Relaxed structures: Fm-3m Au(111) on R-3m RbNdS2(10-14)

16 cells of Au(111) on 3 of RbNdS2(10-14), with [2-1-1] along [3-2-1-1]; the film is strained by +0.0% and −2.8% in the plane and +1.9% along its normal. The learned potential PET-MAD placed the film on the substrate, for up to three pairs of terminations. DFT then relaxed up to 6 Å on each side of the interface, with the rest of the substrate held and the rest of the film rigid, and the same atoms of each slab alone.

The interface (Au80Nd18Rb18S36), relaxed in r2SCAN+rVV10:
152
Lattice="4.1958 9.0447 0 -8.3916 9.0447 0 0 0 43.2" pbc="T T F"
S 0.002 1.717 7.354
Rb -6.288 8.158 7.365
Rb -2.093 8.158 7.365
Rb 2.103 8.158 7.365
S -4.193 10.762 7.354
S 0.003 10.762 7.354
Nd -2.098 3.547 7.665
S -4.194 5.561 7.715
S 0.001 5.561 7.715
Nd -6.294 12.592 7.665
Nd -2.098 12.592 7.665
S -4.194 14.605 7.715
S -2.098 3.72 10.469
S -6.294 12.765 10.469
S -2.098 12.765 10.469
Rb 0.002 1.155 10.617
Nd -4.197 5.734 10.597
Nd -0.001 5.734 10.597
Rb -4.194 10.2 10.617
Rb 0.002 10.2 10.617
Nd -4.197 14.779 10.597
S -6.295 7.674 10.794
S -2.099 7.674 10.794
S 2.097 7.674 10.794
S -4.196 5.791 13.536
S 0 5.791 13.536
S -4.196 14.835 13.536
Rb -2.098 3.205 13.742
Nd -6.294 7.728 13.742
Nd -2.098 7.728 13.742
Nd 2.098 7.728 13.742
Rb -6.294 12.25 13.742
Rb -2.098 12.25 13.742
S 0 0.62 13.947
S -4.196 9.665 13.947
S 0 9.665 13.947
S -6.294 7.737 16.605
S -2.098 7.737 16.605
S 2.098 7.737 16.605
Nd 0 0.629 16.81
Rb -4.196 5.152 16.81
Rb 0 5.152 16.81
Nd -4.196 9.674 16.81
Nd 0 9.674 16.81
Rb -4.196 14.196 16.81
S -2.098 2.567 17.016
S -6.294 11.611 17.016
S -2.098 11.611 17.016
S -0.001 0.668 19.679
S -4.19 9.721 19.68
S -0.003 9.72 19.674
Nd -2.1 2.611 19.892
Rb -6.291 7.146 19.928
Rb -2.09 7.149 19.948
Rb 2.091 7.142 19.949
Nd -6.295 11.648 19.897
Nd -2.095 11.663 19.895
S -4.19 4.57 20.148
S 0.002 4.553 20.132
S -4.201 13.608 20.151
S -2.111 2.614 22.711
S -6.292 11.649 22.734
S -2.085 11.676 22.725
Rb -0.004 0.048 22.984
Nd -4.183 4.529 23.005
Nd -0.005 4.507 22.982
Rb -4.18 9.109 22.98
Rb 0.007 9.117 22.955
Nd -4.191 13.554 23.002
S 2.072 6.417 23.236
S -2.042 6.477 23.244
S -2.089 15.503 23.17
Au 1.47 5.892 25.731
Au -1.236 6.955 25.738
Au -1.979 15.472 25.727
Au -6.674 12.072 25.836
Au 0.927 11.512 25.91
Au -1.689 12.601 25.888
Au -0.892 4.132 26.014
Au -3.56 5.25 26.039
Au -6.409 9.267 26.05
Au -1.442 9.784 26.048
Au -4.052 10.945 26.017
Au -0.645 1.335 26.059
Au -3.812 8.116 26.119
Au 1.201 8.725 26.067
Au -4.314 13.74 26.083
Au -4.578 16.603 26.08
Au 0.746 4.352 28.348
Au 0.421 7.117 28.286
Au -1.651 2.654 28.447
Au -1.902 5.471 28.422
Au -4.554 6.577 28.408
Au -7.131 7.708 28.411
Au -2.142 8.264 28.431
Au -7.405 10.578 28.445
Au -2.428 11.137 28.44
Au -5.063 12.253 28.442
Au -0.075 12.797 28.422
Au -2.671 13.964 28.395
Au -5.348 15.078 28.426
Au 2.813 8.852 28.472
Au -4.782 9.429 28.472
Au 0.193 9.982 28.455
Au -0.001 2.802 30.818
Au -2.623 3.932 30.818
Au -0.263 5.628 30.818
Au -2.885 6.759 30.818
Au 2.097 7.324 30.818
Au -5.508 7.889 30.818
Au -0.525 8.455 30.818
Au -8.13 9.02 30.818
Au -3.148 9.585 30.818
Au 1.835 10.151 30.818
Au -5.77 10.716 30.818
Au -0.787 11.281 30.818
Au -3.41 12.412 30.818
Au -6.032 13.542 30.818
Au -1.05 14.108 30.818
Au -3.672 15.238 30.818
Au -0.701 1.291 33.24
Au -0.963 4.117 33.24
Au -3.586 5.248 33.24
Au 1.397 5.813 33.24
Au -1.225 6.944 33.24
Au -3.848 8.074 33.24
Au 1.135 8.64 33.24
Au -6.47 9.205 33.24
Au -1.488 9.77 33.24
Au -4.11 10.901 33.24
Au 0.872 11.466 33.24
Au -6.733 12.031 33.24
Au -1.75 12.597 33.24
Au -4.372 13.727 33.24
Au -2.012 15.423 33.24
Au -4.635 16.554 33.24
Au -1.663 2.614 35.724
Au 0.697 4.31 35.724
Au -1.926 5.44 35.724
Au -4.548 6.571 35.724
Au 0.435 7.136 35.724
Au -2.188 8.267 35.724
Au 2.795 8.832 35.724
Au -4.81 9.397 35.724
Au 0.172 9.963 35.724
Au -7.433 10.528 35.724
Au -2.45 11.093 35.724
Au -5.073 12.224 35.724
Au -0.09 12.789 35.724
Au -2.712 13.92 35.724
Au -5.335 15.05 35.724
Au -2.975 16.746 35.724

The strained slab of Fm-3m Au(111) alone (Au80), relaxed in r2SCAN+rVV10:
80
Lattice="4.1958 9.0447 0 -8.3916 9.0447 0 0 0 23.04" pbc="T T F"
Au -0.637 1.335 6.692
Au -0.9 4.162 6.692
Au -3.522 5.292 6.692
Au 1.461 5.857 6.692
Au -1.162 6.988 6.692
Au -3.784 8.118 6.692
Au 1.199 8.684 6.692
Au -6.406 9.249 6.692
Au -1.424 9.814 6.692
Au -4.046 10.945 6.692
Au 0.936 11.51 6.692
Au -6.669 12.076 6.692
Au -1.686 12.641 6.692
Au -4.309 13.771 6.692
Au -1.948 15.467 6.692
Au -4.571 16.598 6.692
Au -1.625 2.658 9.134
Au 0.735 4.354 9.134
Au -1.887 5.484 9.134
Au -4.51 6.615 9.134
Au 0.473 7.18 9.134
Au -7.132 7.745 9.134
Au -2.15 8.311 9.134
Au 2.833 8.876 9.134
Au -4.772 9.441 9.134
Au 0.21 10.006 9.134
Au -7.394 10.572 9.134
Au -2.412 11.137 9.134
Au -5.034 12.268 9.134
Au -0.051 12.833 9.134
Au -2.674 13.963 9.134
Au -5.296 15.094 9.134
Au 0.025 2.832 11.523
Au -2.597 3.962 11.523
Au -0.237 5.658 11.523
Au -2.86 6.789 11.523
Au 2.123 7.354 11.523
Au -5.482 7.919 11.523
Au -0.5 8.485 11.523
Au -8.104 9.05 11.523
Au -3.122 9.615 11.523
Au 1.861 10.181 11.523
Au -5.744 10.746 11.523
Au -0.762 11.311 11.523
Au -3.384 12.442 11.523
Au -6.007 13.572 11.523
Au -1.024 14.138 11.523
Au -3.646 15.268 11.523
Au -0.675 1.321 13.945
Au -0.938 4.147 13.945
Au -3.56 5.278 13.945
Au 1.423 5.843 13.945
Au -1.2 6.974 13.945
Au -3.822 8.104 13.945
Au 1.16 8.669 13.945
Au -6.445 9.235 13.945
Au -1.462 9.8 13.945
Au -4.084 10.931 13.945
Au 0.898 11.496 13.945
Au -6.707 12.061 13.945
Au -1.724 12.627 13.945
Au -4.347 13.757 13.945
Au -1.986 15.453 13.945
Au -4.609 16.584 13.945
Au -1.638 2.644 16.429
Au 0.723 4.34 16.429
Au -1.9 5.47 16.429
Au -4.522 6.601 16.429
Au 0.46 7.166 16.429
Au -7.145 7.731 16.429
Au -2.162 8.297 16.429
Au 2.82 8.862 16.429
Au -4.785 9.427 16.429
Au 0.198 9.993 16.429
Au -7.407 10.558 16.429
Au -2.424 11.123 16.429
Au -5.047 12.254 16.429
Au -0.064 12.819 16.429
Au -2.687 13.95 16.429
Au -5.309 15.08 16.429
